Relaxed crystal structures

Cs2LiCl3 (Cmcm), relaxed in r2SCAN+rVV10:
{"group": "Cmcm", "cell": {"a": 4.175, "b": 23.048, "c": 7.644}, "sites": [["Cs", "4c", 0, 0.0031, 0.25], ["Cs", "4c", 0, 0.8222, 0.25], ["Li", "4c", 0, 0.6482, 0.25], ["Cl", "4c", 0, 0.2019, 0.25], ["Cl", "8f", 0, 0.4115, 0.4993]]}

CsZnCl3 (Amm2), relaxed in r2SCAN+rVV10:
{"group": "Amm2", "cell": {"a": 4.027, "b": 8.144, "c": 8.488}, "sites": [["Cs", "2a", 0, 0, 0], ["Zn", "2b", 0.5, 0, 0.5681], ["Cl", "2a", 0, 0, 0.4292], ["Cl", "4e", 0.5, 0.2248, 0.7191]]}

CsBeCl3 (Amm2), relaxed in r2SCAN+rVV10:
{"group": "Amm2", "cell": {"a": 3.681, "b": 8.099, "c": 8.468}, "sites": [["Cs", "2a", 0, 0, 0], ["Be", "2b", 0.5, 0, 0.5724], ["Cl", "2a", 0, 0, 0.4357], ["Cl", "4e", 0.5, 0.2031, 0.7017]]}

CsZnCl3 (Amm2), relaxed in r2SCAN:
{"group": "Amm2", "cell": {"a": 4.053, "b": 8.302, "c": 8.616}, "sites": [["Cs", "2a", 0, 0, 0], ["Zn", "2b", 0.5, 0, 0.5665], ["Cl", "2a", 0, 0, 0.4291], ["Cl", "4e", 0.5, 0.2215, 0.7145]]}
